Relaxed structures from a DFT study of Al(C2H5)3 adsorbed on Al/Ni-terminated NiAl(110) precovered with 5.3 C2H5 per nm²

They can include metastable forms and reference structures, such as a clean host or a free molecule. Learned potentials proposed many of the starting structures, and made any amorphous part.

A slab (Al32C10H25Ni32), relaxed in rev-vdW-DF2 with the first 32 atoms held:
99
Lattice="9.9787 0 0 -3.3262 9.408 0 0 0 25" pbc="T T F"
Ni 0 0 6
Al 2.495 0 6
Ni 4.989 0 6
Al 7.484 0 6
Al -0.832 2.352 6
Ni 1.663 2.352 6
Al 4.158 2.352 6
Ni 6.652 2.352 6
Ni -1.663 4.704 6
Al 0.832 4.704 6
Ni 3.326 4.704 6
Al 5.821 4.704 6
Al -2.495 7.056 6
Ni 0 7.056 6
Al 2.495 7.056 6
Ni 4.989 7.056 6
Al 0.832 1.176 8.037
Ni 3.326 1.176 8.037
Al 5.821 1.176 8.037
Ni 8.316 1.176 8.037
Ni 0 3.528 8.037
Al 2.495 3.528 8.037
Ni 4.989 3.528 8.037
Al 7.484 3.528 8.037
Al -0.832 5.88 8.037
Ni 1.663 5.88 8.037
Al 4.158 5.88 8.037
Ni 6.653 5.88 8.037
Ni -1.663 8.232 8.037
Al 0.832 8.232 8.037
Ni 3.326 8.232 8.037
Al 5.821 8.232 8.037
Ni -1.63 4.662 10.012
Al 0.852 4.65 10.03
Al 5.854 4.679 9.998
Ni -0.005 7.035 9.988
Al 2.538 7.051 10.021
Ni -3.296 9.397 10.032
Ni 5.065 0.002 10.106
Al -0.8 2.319 10.098
Ni 1.739 2.346 10.102
Al 4.202 2.328 10.065
Ni 6.692 2.298 10.116
Ni 3.34 4.697 10.116
Ni 5.009 7.001 10.064
Al -2.453 7.057 10.053
Al -0.796 9.375 10.067
Al 4.205 9.393 10.114
Ni 5.089 3.584 11.924
Ni 6.692 5.808 11.909
Ni 1.646 5.885 11.858
Al 0.898 1.112 12.039
Ni 3.386 1.135 11.999
Ni 0.061 3.508 12.036
Al -0.821 5.849 12.046
Ni 3.374 8.138 12.025
Al 0.843 8.161 12.011
Al 5.906 8.185 12.026
Al 7.55 3.512 12.122
Ni 8.417 1.135 12.229
Al 2.563 3.507 12.248
Ni -1.612 8.176 12.213
Al 5.9 1.115 12.272
Al 4.237 5.831 12.272
H 3.604 1.358 13.813
H 0.344 3.743 13.887
H 3.348 7.94 13.94
C 4.73 1.305 13.98
C 1.471 3.728 14.019
C 3.669 6.861 14.006
C 8.496 1.073 14.274
C -1.591 8.177 14.25
H 4.929 2.325 14.354
H 1.658 4.756 14.371
H 2.762 6.373 14.396
H 7.905 0.195 14.569
H 9.534 0.837 14.56
H -2.582 8.543 14.568
H -0.877 8.955 14.551
H 5.725 7.263 14.681
H 1.63 1.687 14.836
H -2.008 6.083 14.759
H -0.276 6.491 14.759
H 1.383 8.657 14.769
H 6.997 2.57 14.884
H 8.658 3.178 14.892
C 4.805 6.773 15.038
C -1.283 6.88 14.997
C 4.937 0.277 15.101
C 8.042 2.286 15.087
C 1.767 2.734 15.151
H 5.075 5.724 15.242
H 5.978 0.276 15.458
H 2.806 2.832 15.5
H 4.289 0.489 15.969
H 1.105 2.903 16.017
H 4.523 7.248 15.994
H -1.315 7.039 16.092
H 8.114 2.076 16.172

A slab (Al32C10H25Ni32), relaxed in rev-vdW-DF2 with the first 32 atoms held:
99
Lattice="9.9787 0 0 -3.3262 9.408 0 0 0 25" pbc="T T F"
Ni 0 0 6
Al 2.495 0 6
Ni 4.989 0 6
Al 7.484 0 6
Al -0.832 2.352 6
Ni 1.663 2.352 6
Al 4.158 2.352 6
Ni 6.652 2.352 6
Ni -1.663 4.704 6
Al 0.832 4.704 6
Ni 3.326 4.704 6
Al 5.821 4.704 6
Al -2.495 7.056 6
Ni 0 7.056 6
Al 2.495 7.056 6
Ni 4.989 7.056 6
Al 0.832 1.176 8.037
Ni 3.326 1.176 8.037
Al 5.821 1.176 8.037
Ni 8.316 1.176 8.037
Ni 0 3.528 8.037
Al 2.495 3.528 8.037
Ni 4.989 3.528 8.037
Al 7.484 3.528 8.037
Al -0.832 5.88 8.037
Ni 1.663 5.88 8.037
Al 4.158 5.88 8.037
Ni 6.653 5.88 8.037
Ni -1.663 8.232 8.037
Al 0.832 8.232 8.037
Ni 3.326 8.232 8.037
Al 5.821 8.232 8.037
Al 5.868 4.698 9.997
Al -2.484 7.033 10.028
Al 2.495 7.05 9.993
Al -0.799 9.399 10.015
Al 4.187 9.401 10.033
Ni 6.649 9.383 9.988
Ni 5.027 0.03 10.061
Al -0.812 2.326 10.088
Al 4.184 2.344 10.078
Ni 6.685 2.307 10.1
Ni 1.714 2.356 10.08
Ni -1.597 4.7 10.099
Al 0.857 4.668 10.069
Ni 3.366 4.719 10.109
Ni -0.034 6.991 10.055
Ni 4.975 7.021 10.082
Ni 5.072 3.651 11.896
Ni 1.726 5.94 11.883
Ni 6.663 5.861 11.92
Ni -1.636 8.217 11.9
Ni 3.316 8.188 11.871
Al 0.857 1.098 12.029
Ni 3.32 1.093 11.999
Ni 0.036 3.467 12.023
Al 0.844 8.18 12.026
Ni 8.296 1.032 12.086
Al 7.53 3.501 12.121
Al 5.892 8.211 12.103
Al 5.826 1.177 12.236
Al 2.556 3.513 12.174
Al -0.841 5.881 12.446
Al 4.204 5.896 12.53
H 3.625 1.394 13.81
H 0.329 3.6 13.836
C 8.342 0.05 13.928
C 1.452 3.784 13.907
C 4.746 1.314 13.987
H 4.018 9.051 14.149
H 1.487 4.851 14.174
H 5.682 8.582 14.157
H 4.973 2.325 14.372
C -0.813 6.212 14.481
C 4.016 6.111 14.566
H -1.465 7.101 14.572
H 1.51 8.641 14.711
H 0.195 6.556 14.771
H 3.665 7.136 14.768
H -0.257 1.484 14.852
H 1.899 1.87 14.909
H 8.026 1.975 14.926
H 3.194 5.453 14.883
C 8.7 1.107 14.982
H 7.791 4.59 15.039
C 4.924 0.265 15.093
C 1.936 2.953 15.107
H 6.134 6.411 15.055
H 5.579 4.747 15.24
H 2.978 3.2 15.359
C -1.294 5.105 15.425
C 5.275 5.798 15.371
H 5.913 0.352 15.566
H -0.523 4.339 15.583
H 4.167 0.383 15.887
H 8.625 0.679 15.999
H 1.323 3.15 16.003
H -1.557 5.507 16.418
H 5.128 5.969 16.453

A slab (Al32C10H25Ni32), relaxed in rev-vdW-DF2 with the first 32 atoms held:
99
Lattice="9.9787 0 0 -3.3262 9.408 0 0 0 25" pbc="T T F"
Ni 0 0 6
Al 2.495 0 6
Ni 4.989 0 6
Al 7.484 0 6
Al -0.832 2.352 6
Ni 1.663 2.352 6
Al 4.158 2.352 6
Ni 6.652 2.352 6
Ni -1.663 4.704 6
Al 0.832 4.704 6
Ni 3.326 4.704 6
Al 5.821 4.704 6
Al -2.495 7.056 6
Ni 0 7.056 6
Al 2.495 7.056 6
Ni 4.989 7.056 6
Al 0.832 1.176 8.037
Ni 3.326 1.176 8.037
Al 5.821 1.176 8.037
Ni 8.316 1.176 8.037
Ni 0 3.528 8.037
Al 2.495 3.528 8.037
Ni 4.989 3.528 8.037
Al 7.484 3.528 8.037
Al -0.832 5.88 8.037
Ni 1.663 5.88 8.037
Al 4.158 5.88 8.037
Ni 6.653 5.88 8.037
Ni -1.663 8.232 8.037
Al 0.832 8.232 8.037
Ni 3.326 8.232 8.037
Al 5.821 8.232 8.037
Al 2.498 0.002 9.993
Ni 9.95 0 9.995
Al 0.849 4.695 10.049
Al -2.466 7.033 10.046
Ni 5.031 7.029 10.012
Al 2.52 7.053 10.01
Al 7.497 0.011 10.055
Ni 6.641 2.327 10.055
Al 9.146 2.329 10.075
Ni 1.684 2.372 10.076
Al 4.18 2.361 10.084
Ni -1.612 4.709 10.097
Ni 3.346 4.659 10.092
Al 5.838 4.684 10.087
Ni 1.653 9.366 10.06
Ni 0.027 7.081 10.15
Ni 3.308 1.099 11.92
Ni 1.713 5.936 11.889
Ni 3.338 8.202 11.918
Ni -1.627 8.317 11.898
Ni 0.02 3.515 11.996
Al 7.501 3.481 12.032
Ni 6.674 5.9 12.025
Al 5.82 8.236 12.041
Al 0.825 1.127 12.054
Al 5.802 1.137 12.077
Al 4.185 5.888 12.086
Ni 8.295 1.136 12.207
Ni 5.024 3.524 12.206
Al -0.824 5.888 12.216
Al 2.529 3.48 12.255
Al 0.862 8.227 12.547
H 0.203 3.74 13.797
H 6.895 6.149 13.848
C 1.333 3.703 13.952
C -1.953 6.121 13.967
C 8.263 1.144 14.245
C 5.04 3.534 14.252
H 1.519 4.725 14.328
H -1.752 7.153 14.306
H 4.429 2.669 14.54
H 7.301 1.587 14.554
H 9.037 1.861 14.556
H 6.07 3.283 14.552
C 1.113 7.997 14.574
H 1.442 1.639 14.721
H 2.043 7.422 14.718
H 4.345 8.497 14.733
H 8.173 4.079 14.787
H 3.561 5.067 14.823
H 6.104 8.764 14.767
H 5.233 5.643 14.858
H 0.292 7.358 14.94
H 5.327 0.536 15.039
C 4.596 4.764 15.045
C 5.126 9.231 14.989
C 1.566 2.678 15.073
C -1.668 5.126 15.102
H 3.567 0.482 15.232
C 1.163 9.305 15.364
H 2.586 2.755 15.474
H -0.631 5.219 15.459
H 0.866 2.831 15.913
H 7.645 5.298 15.965
H 4.644 4.561 16.132
H 5.09 9.389 16.084
H 1.296 9.13 16.447

A slab (Al32C10H25Ni32), relaxed in rev-vdW-DF2 with the first 32 atoms held:
99
Lattice="9.9787 0 0 -3.3262 9.408 0 0 0 25" pbc="T T F"
Ni 0 0 6
Al 2.495 0 6
Ni 4.989 0 6
Al 7.484 0 6
Al -0.832 2.352 6
Ni 1.663 2.352 6
Al 4.158 2.352 6
Ni 6.652 2.352 6
Ni -1.663 4.704 6
Al 0.832 4.704 6
Ni 3.326 4.704 6
Al 5.821 4.704 6
Al -2.495 7.056 6
Ni 0 7.056 6
Al 2.495 7.056 6
Ni 4.989 7.056 6
Al 0.832 1.176 8.037
Ni 3.326 1.176 8.037
Al 5.821 1.176 8.037
Ni 8.316 1.176 8.037
Ni 0 3.528 8.037
Al 2.495 3.528 8.037
Ni 4.989 3.528 8.037
Al 7.484 3.528 8.037
Al -0.832 5.88 8.037
Ni 1.663 5.88 8.037
Al 4.158 5.88 8.037
Ni 6.653 5.88 8.037
Ni -1.663 8.232 8.037
Al 0.832 8.232 8.037
Ni 3.326 8.232 8.037
Al 5.821 8.232 8.037
Al 4.172 2.32 10.034
Ni 6.637 2.299 10.049
Al -0.826 2.351 9.98
Ni 1.669 2.359 10.022
Ni 3.316 4.666 10.007
Al 5.839 4.694 9.967
Ni 5.025 7.083 10.019
Al -0.802 9.39 10.016
Ni 6.648 9.396 10.023
Ni -1.625 4.735 10.062
Al 0.847 4.708 10.063
Al -2.46 7.05 10.053
Al 2.501 7.05 10.112
Al 4.161 9.39 10.063
Ni 0.041 7.042 10.244
Ni 1.695 9.381 10.238
Ni 3.322 1.157 11.914
Ni 8.4 1.238 11.886
Ni -0.038 3.437 11.901
Ni 5.031 3.566 11.861
Ni 6.614 5.803 11.88
Ni -1.637 8.269 11.914
Al 7.501 3.501 12.042
Ni 1.695 5.779 12.039
Al 4.198 5.845 11.989
Ni 3.426 8.227 12.028
Al 0.874 1.15 12.117
Al 2.558 3.461 12.172
Al 5.902 8.2 12.202
Al 5.84 1.25 12.398
Al -0.866 5.839 12.364
Al 0.869 8.219 12.455
C 1.88 4.437 13.891
H 1.616 5.54 13.892
H 3.609 8.4 13.856
C 4.74 8.468 13.921
H 0.935 3.956 14.187
H 7.327 5.59 14.18
H 8.224 0.099 14.253
C -1.588 5.886 14.3
C 5.848 1.595 14.431
H -1.644 6.96 14.533
C 0.787 8.139 14.507
H 4.836 1.977 14.635
H 6.778 3.562 14.633
H 3.935 4.546 14.699
H 5.097 6.446 14.724
H 0.559 7.091 14.743
H 5.914 0.614 14.922
H 7.907 2.214 14.866
H 1.806 8.304 14.889
H -1.245 8.869 14.894
H 3.312 0.708 15.021
C 6.87 2.542 15.044
C 2.925 4.226 15.002
C 5.164 7.5 15.038
C -0.21 9.054 15.224
H 2.995 3.159 15.266
H -0.882 4.05 15.289
H 6.209 7.676 15.336
C -0.997 5.124 15.491
H -0.008 5.509 15.778
H 2.651 4.78 15.917
H 4.53 7.625 15.933
H 6.737 2.634 16.138
H -0.177 8.911 16.319
H -1.65 5.22 16.376

A slab (Al33C16H40Ni32), relaxed in rev-vdW-DF2 with the first 32 atoms held:
121
Lattice="9.9787 0 0 -3.3262 9.408 0 0 0 27.5" pbc="T T F"
Ni 0 0 6
Al 2.495 0 6
Ni 4.989 0 6
Al 7.484 0 6
Al -0.832 2.352 6
Ni 1.663 2.352 6
Al 4.158 2.352 6
Ni 6.652 2.352 6
Ni -1.663 4.704 6
Al 0.832 4.704 6
Ni 3.326 4.704 6
Al 5.821 4.704 6
Al -2.495 7.056 6
Ni 0 7.056 6
Al 2.495 7.056 6
Ni 4.989 7.056 6
Al 0.832 1.176 8.037
Ni 3.326 1.176 8.037
Al 5.821 1.176 8.037
Ni 8.316 1.176 8.037
Ni 0 3.528 8.037
Al 2.495 3.528 8.037
Ni 4.989 3.528 8.037
Al 7.484 3.528 8.037
Al -0.832 5.88 8.037
Ni 1.663 5.88 8.037
Al 4.158 5.88 8.037
Ni 6.653 5.88 8.037
Ni -1.663 8.232 8.037
Al 0.832 8.232 8.037
Ni 3.326 8.232 8.037
Al 5.821 8.232 8.037
Ni 9.96 0.004 10.001
Al 5.857 4.692 9.989
Al -2.479 7.041 10.027
Ni 4.983 7.031 10.027
Al 2.518 7.051 9.996
Al -0.804 9.402 10.014
Ni 5.06 0.01 10.072
Al 7.516 0.002 10.103
Al -0.819 2.336 10.083
Al 4.178 2.326 10.063
Ni 6.665 2.316 10.094
Ni 1.705 2.356 10.1
Ni -1.602 4.704 10.103
Al 0.866 4.678 10.102
Ni 3.345 4.686 10.089
Ni -0.008 6.976 10.072
Ni 5.063 3.585 11.899
Ni 6.659 5.849 11.912
Ni 1.743 5.982 11.94
Ni -1.65 8.22 11.909
Al 0.867 1.087 12.047
Ni 3.345 1.119 11.992
Ni 0.023 3.476 12.027
Al 0.804 8.223 11.968
Ni 3.357 8.175 11.977
Al 7.51 3.518 12.09
Al 5.878 8.192 12.075
Ni 8.38 1.144 12.204
Al 2.525 3.495 12.232
Al 4.235 5.839 12.155
Al 5.871 1.12 12.262
Al -0.821 5.88 12.401
H 3.598 1.45 13.808
C 3.109 6.649 13.777
H 0.306 3.683 13.866
H 2.037 6.393 13.949
H 3.117 7.759 13.925
C 4.708 1.29 13.978
C 1.429 3.561 14.016
C 8.323 1.34 14.238
H 5.001 2.272 14.396
C -0.912 6.218 14.429
H 7.304 1.628 14.542
H 8.955 2.204 14.487
H 1.676 4.536 14.46
H -1.19 7.285 14.51
H 7.072 5.322 14.638
H 1.493 1.446 14.672
H 1.073 8.641 14.682
H 6.472 9.234 14.85
H 3.935 4.927 14.898
C 3.935 6.029 14.934
H 0.083 6.121 14.894
H 4.988 6.349 14.896
H 4.795 8.671 14.914
C 4.812 0.192 15.044
C 8.765 0.14 15.073
C 1.625 2.466 15.074
C 8.042 5.362 15.164
H 8.379 4.321 15.298
H 5.853 0.01 15.352
H 2.64 2.513 15.497
H 0.915 2.578 15.911
H 3.521 6.337 15.91
H 4.242 0.457 15.952
H 8.724 0.383 16.152
H 7.806 5.805 16.159
H 6.397 2.866 16.491
H 1.02 4.991 16.739
H 6.653 7.644 17.052
H 8.853 2.713 17.227
H 6.713 1.355 17.366
C 6.701 2.454 17.469
C 1.085 5.24 17.811
H 5.59 5.439 17.833
H -0.276 6.94 17.756
C 8.054 3.023 17.927
H 2.006 5.835 17.948
Al 8.091 4.994 18.133
C 6.38 7.452 18.103
H 5.896 2.702 18.179
H 1.234 4.289 18.346
C -0.174 5.978 18.295
H 5.396 7.925 18.266
C 6.375 5.948 18.423
H 7.109 7.998 18.722
H 8.341 2.561 18.892
H -0.048 6.27 19.355
H 6.071 5.795 19.477

A slab (Al33C16H40Ni32), relaxed in rev-vdW-DF2 with the first 32 atoms held:
121
Lattice="9.9787 0 0 -3.3262 9.408 0 0 0 27.5" pbc="T T F"
Ni 0 0 6
Al 2.495 0 6
Ni 4.989 0 6
Al 7.484 0 6
Al -0.832 2.352 6
Ni 1.663 2.352 6
Al 4.158 2.352 6
Ni 6.652 2.352 6
Ni -1.663 4.704 6
Al 0.832 4.704 6
Ni 3.326 4.704 6
Al 5.821 4.704 6
Al -2.495 7.056 6
Ni 0 7.056 6
Al 2.495 7.056 6
Ni 4.989 7.056 6
Al 0.832 1.176 8.037
Ni 3.326 1.176 8.037
Al 5.821 1.176 8.037
Ni 8.316 1.176 8.037
Ni 0 3.528 8.037
Al 2.495 3.528 8.037
Ni 4.989 3.528 8.037
Al 7.484 3.528 8.037
Al -0.832 5.88 8.037
Ni 1.663 5.88 8.037
Al 4.158 5.88 8.037
Ni 6.653 5.88 8.037
Ni -1.663 8.232 8.037
Al 0.832 8.232 8.037
Ni 3.326 8.232 8.037
Al 5.821 8.232 8.037
Ni -0.006 0.032 9.998
Al 0.853 4.662 10.023
Al 5.855 4.698 9.977
Al -2.482 7.058 10.021
Al -0.79 9.402 10.021
Ni 1.706 2.347 10.071
Al 4.187 2.321 10.068
Ni 6.666 2.321 10.099
Al 9.15 2.338 10.086
Ni -1.604 4.711 10.086
Ni 3.354 4.705 10.079
Ni -0.023 6.97 10.071
Al 2.503 7.032 10.056
Ni 4.973 7.028 10.05
Ni 1.725 9.404 10.105
Al 4.181 9.404 10.107
Ni 5.078 3.627 11.893
Ni 1.589 5.827 11.935
Ni 6.653 5.853 11.876
Ni -1.647 8.255 11.909
Ni 3.315 1.127 12.025
Ni 0.022 3.517 11.985
Al 0.815 8.165 12.014
Ni 3.345 8.163 12.017
Al 5.895 8.228 12.021
Al 0.859 1.139 12.082
Al 2.572 3.507 12.105
Al 7.519 3.527 12.107
Al 5.845 1.137 12.242
Ni 8.365 1.16 12.211
Al 4.228 5.875 12.268
Al -0.93 5.925 12.477
C 1.534 4.271 13.749
H 3.575 1.492 13.804
H 1.423 5.385 13.833
H 0.477 3.922 13.894
H 3.34 7.998 13.902
C 4.682 1.271 13.96
C 3.79 6.963 14.005
C 8.207 1.177 14.251
H 5.014 2.228 14.402
H 7.624 0.286 14.522
C -1.073 6.147 14.518
H 2.966 6.419 14.491
H 5.863 7.55 14.513
H 7.595 2.044 14.555
H -1.671 7.07 14.623
H 1.127 8.573 14.594
H 0.158 0.307 14.85
H 0.128 2.08 14.866
H 3.386 4.126 14.945
H 7.275 4.741 14.929
H -0.074 6.393 14.925
C 4.737 0.152 15
C 2.329 3.82 14.998
C 4.982 7.058 14.966
C 9.502 1.183 15.061
H 2.312 2.725 15.109
H -1.099 4.109 15.343
C -1.716 5.023 15.333
H 5.32 6.055 15.271
H 5.743 0.051 15.434
H 3.999 0.359 15.807
H 1.894 4.254 15.916
H 4.73 7.623 15.88
H 9.284 1.172 16.147
H -1.869 5.318 16.387
H -1.425 8.591 16.457
H 5.22 2.811 16.569
H 1.994 7.179 16.78
H 6.911 1.116 17.484
C -1.539 8.693 17.549
C 5.538 2.804 17.625
H 2.517 1.338 17.686
H 6.323 3.573 17.727
H -2.6 8.929 17.739
C 1.974 7.473 17.849
Al 1.352 9.357 17.939
H -1.346 7.697 17.978
C 2.742 0.347 18.122
C 6.016 1.408 18.066
H 4.13 7.873 18.064
H 4.672 3.143 18.215
H 3.702 6.173 18.327
H 1.219 6.807 18.305
C 3.354 7.209 18.479
H 6.374 1.458 19.112
H 2.544 0.474 19.205
H 3.342 7.389 19.566

A slab (Al33C16H40Ni32), relaxed in rev-vdW-DF2 with the first 32 atoms held:
121
Lattice="9.9787 0 0 -3.3262 9.408 0 0 0 27.5" pbc="T T F"
Ni 0 0 6
Al 2.495 0 6
Ni 4.989 0 6
Al 7.484 0 6
Al -0.832 2.352 6
Ni 1.663 2.352 6
Al 4.158 2.352 6
Ni 6.652 2.352 6
Ni -1.663 4.704 6
Al 0.832 4.704 6
Ni 3.326 4.704 6
Al 5.821 4.704 6
Al -2.495 7.056 6
Ni 0 7.056 6
Al 2.495 7.056 6
Ni 4.989 7.056 6
Al 0.832 1.176 8.037
Ni 3.326 1.176 8.037
Al 5.821 1.176 8.037
Ni 8.316 1.176 8.037
Ni 0 3.528 8.037
Al 2.495 3.528 8.037
Ni 4.989 3.528 8.037
Al 7.484 3.528 8.037
Al -0.832 5.88 8.037
Ni 1.663 5.88 8.037
Al 4.158 5.88 8.037
Ni 6.653 5.88 8.037
Ni -1.663 8.232 8.037
Al 0.832 8.232 8.037
Ni 3.326 8.232 8.037
Al 5.821 8.232 8.037
Al 4.179 2.342 10.018
Al -0.805 2.361 10.034
Al 5.833 4.718 10.024
Ni 8.304 4.7 10.023
Ni 0.011 7.013 10.018
Al 2.519 7.013 10.003
Al -0.836 9.407 9.996
Ni 5.034 0 10.068
Ni 6.652 2.331 10.07
Ni 1.694 2.421 10.078
Al 0.825 4.68 10.053
Ni 3.305 4.675 10.107
Al -2.487 7.057 10.109
Al 4.189 9.383 10.093
Ni 5.028 7.038 10.163
Ni 6.666 9.351 10.163
Ni 3.315 1.187 11.868
Ni 5.003 3.549 11.884
Ni 3.259 8.144 11.946
Al 0.791 8.228 11.948
Al 0.851 1.251 12.023
Ni 8.357 1.263 11.951
Ni 1.613 5.824 11.959
Al 7.511 3.524 12.077
Ni -0.032 3.6 12.107
Al 4.159 5.83 12.148
Ni 6.651 5.821 12.092
Al -0.869 5.861 12.063
Ni -1.552 8.319 12.053
Al 5.87 1.128 12.194
Al 5.859 8.208 12.344
Al 2.54 3.463 12.475
C 2.977 6.712 13.677
H 2.933 7.85 13.734
H 1.89 6.43 13.773
C -0.483 8.077 13.845
H 8.356 0.617 13.938
H 0.634 8.226 13.926
H 3.929 1.157 13.973
C 5.016 1.381 14.031
C 7.043 5.709 14.077
H -0.541 7.02 14.149
H 0.079 0.314 14.188
H 5.03 2.47 14.18
C 5.76 9.197 14.161
H -1.862 5.742 14.352
H 1.422 2.588 14.539
H 5.364 4.417 14.531
H 6.67 6.67 14.458
C 2.275 3.3 14.558
H 6.91 3.591 14.623
Al -0.151 4.092 14.648
H 1.887 4.335 14.643
H 2.155 0.547 14.768
C 6.408 4.551 14.834
C 3.636 6.264 14.991
H 4.698 6.509 15.014
C -1.035 8.895 15.017
H 3.551 5.188 15.124
H 2.265 9.011 15.198
C 5.615 0.702 15.262
H -2.008 8.499 15.325
H 6.663 0.999 15.404
H 8.553 1.925 15.407
H 0.789 6.494 15.544
C 5.473 8.723 15.593
H 4.417 8.487 15.749
C 3.086 3.012 15.829
H 4.114 3.393 15.791
C -0.973 2.779 15.922
H 6.44 4.697 15.931
H 3.154 6.739 15.863
H 6.051 7.829 15.872
H -0.367 8.829 15.894
H 3.153 1.936 16.023
C 0.312 5.594 15.96
H 5.074 0.979 16.184
H 9.062 0.095 16.32
H 8.167 3.332 16.376
H -1.662 6.462 16.439
H 1.113 5.107 16.551
H 0.764 1.658 16.688
H 2.606 3.465 16.713
C -0.798 6.002 16.943
C -0.05 2.303 17.053
H -1.178 5.135 17.504
H 0.421 3.147 17.581
H -0.437 6.732 17.688
H -0.601 1.725 17.816

A slab (Al33C16H40Ni32), relaxed in rev-vdW-DF2 with the first 32 atoms held:
121
Lattice="9.9787 0 0 -3.3262 9.408 0 0 0 27.5" pbc="T T F"
Ni 0 0 6
Al 2.495 0 6
Ni 4.989 0 6
Al 7.484 0 6
Al -0.832 2.352 6
Ni 1.663 2.352 6
Al 4.158 2.352 6
Ni 6.652 2.352 6
Ni -1.663 4.704 6
Al 0.832 4.704 6
Ni 3.326 4.704 6
Al 5.821 4.704 6
Al -2.495 7.056 6
Ni 0 7.056 6
Al 2.495 7.056 6
Ni 4.989 7.056 6
Al 0.832 1.176 8.037
Ni 3.326 1.176 8.037
Al 5.821 1.176 8.037
Ni 8.316 1.176 8.037
Ni 0 3.528 8.037
Al 2.495 3.528 8.037
Ni 4.989 3.528 8.037
Al 7.484 3.528 8.037
Al -0.832 5.88 8.037
Ni 1.663 5.88 8.037
Al 4.158 5.88 8.037
Ni 6.653 5.88 8.037
Ni -1.663 8.232 8.037
Al 0.832 8.232 8.037
Ni 3.326 8.232 8.037
Al 5.821 8.232 8.037
Al 5.87 4.699 9.998
Al -2.487 7.037 10.026
Al 2.493 7.041 9.997
Al -0.799 9.4 10.017
Al 4.19 9.404 10.036
Ni 6.652 9.388 9.991
Ni 5.028 0.027 10.058
Al -0.809 2.329 10.094
Al 4.188 2.341 10.076
Ni 6.691 2.311 10.099
Ni 1.717 2.355 10.081
Ni -1.597 4.7 10.101
Al 0.859 4.665 10.062
Ni 3.369 4.716 10.105
Ni -0.039 6.981 10.052
Ni 4.975 7.023 10.082
Ni 5.075 3.645 11.896
Ni 1.713 5.923 11.894
Ni 6.666 5.867 11.918
Ni -1.642 8.219 11.9
Ni 3.317 8.186 11.862
Al 0.859 1.107 12.038
Ni 3.325 1.096 12.009
Ni 0.042 3.484 12.023
Al 0.838 8.169 12.001
Ni 8.299 1.043 12.097
Al 7.529 3.504 12.13
Al 5.887 8.221 12.11
Al 5.825 1.179 12.225
Al 2.57 3.51 12.162
Al -0.855 5.89 12.466
Al 4.214 5.899 12.508
H 3.598 1.354 13.823
H 0.362 3.659 13.856
C 1.473 3.893 13.879
C 8.403 0.116 13.961
C 4.713 1.191 13.972
H 1.48 4.974 14.1
H 5.699 8.615 14.184
H 4.065 9.179 14.216
H 1.632 8.439 14.441
H 4.993 2.141 14.46
C -0.856 6.203 14.504
C 4.038 6.187 14.533
H -1.529 7.076 14.595
H 3.741 7.234 14.706
H -0.075 1.459 14.832
H 0.141 6.569 14.81
C 4.866 0.014 14.94
H 8.253 2.091 14.896
H 3.181 5.586 14.871
C 8.853 1.172 14.977
H 2 2.049 14.966
H 7.785 4.54 15.034
H 6.167 6.401 15.013
C 2.043 3.141 15.095
H 3.097 3.406 15.269
H 5.533 4.77 15.256
C 5.28 5.839 15.349
C -1.322 5.081 15.436
H 5.773 0.13 15.554
H -0.531 4.337 15.611
H 0.643 9.335 15.593
H -1.618 9.185 15.941
H 8.751 0.785 16.008
H 1.485 3.389 16.016
H -1.619 5.472 16.425
H 5.139 6.055 16.424
H 6.225 2.203 16.501
H 1.844 6.32 16.759
C -1.836 9.129 17.023
H -2.811 8.618 17.118
H 3.448 8.256 17.328
H 1.35 0.756 17.375
H 3.849 2.269 17.418
H -0.624 7.369 17.415
C 6.022 2.347 17.576
H 6.093 3.431 17.767
C 2.263 6.477 17.767
C -0.718 8.405 17.787
Al 1.097 9.208 17.819
H 3.131 5.803 17.862
C 4.657 1.763 17.98
C 2.626 7.954 18.006
H 6.851 1.866 18.119
H 1.501 6.128 18.482
H -1.019 8.293 18.848
H 4.452 2.019 19.039
H 3.054 8.072 19.02
